Relaxed crystal structures

CsLa2CuSe6 (C2/c), relaxed in r2SCAN:
{"group": "C2/c", "cell": {"a": 7.271, "b": 23.783, "c": 7.293, "beta": 105.62}, "sites": [["Cs", "4c", 0.25, 0.25, 0], ["La", "4e", 0, 0.0674, 0.25], ["La", "4e", 0, 0.436, 0.25], ["Cu", "4e", 0, 0.9267, 0.25], ["Se", "8f", 0.7575, 0.0249, 0.5098], ["Se", "8f", 0.1487, 0.1495, 0.6047], ["Se", "8f", 0.3585, 0.139, 0.4016]]}

CsNaCu2Se2 (P-3m1), relaxed in r2SCAN:
{"group": "P-3m1", "cell": {"a": 4.153, "c": 9.615}, "sites": [["Na", "1a", 0, 0, 0], ["Cs", "1b", 0, 0, 0.5], ["Se", "2d", "1/3", "2/3", 0.2095], ["Cu", "2d", "1/3", "2/3", 0.7946]]}

CsLa2CuSe6 (C2/m), relaxed in r2SCAN:
{"group": "C2/m", "cell": {"a": 24.199, "b": 5.826, "c": 8.782, "beta": 100.48}, "sites": [["Cs", "4i", -0.0013, 0, 0.2573], ["La", "4i", 0.1806, 0.5, 0.839], ["La", "4i", 0.1852, 0.5, 0.3443], ["Cu", "4i", 0.1806, 0, 0.0904], ["Se", "4i", 0.2264, 0, 0.3562], ["Se", "4i", 0.2246, 0, 0.8692], ["Se", "8j", 0.1042, 0.2874, 0.0571], ["Se", "8j", 0.1074, 0.2956, 0.5483]]}

CsLa2CuSe6 (C2/m), relaxed in r2SCAN:
{"group": "C2/m", "cell": {"a": 7.289, "b": 23.705, "c": 7.276, "beta": 105.61}, "sites": [["Cs", "4i", 0.2343, 0, 0.7383], ["La", "4g", 0, 0.1826, 0], ["La", "4h", 0, 0.3141, 0.5], ["Cu", "4g", 0, 0.3243, 0], ["Se", "8j", 0.2599, 0.2249, 0.7579], ["Se", "8j", 0.3563, 0.0993, 0.1495], ["Se", "8j", 0.1517, 0.1112, 0.3572]]}
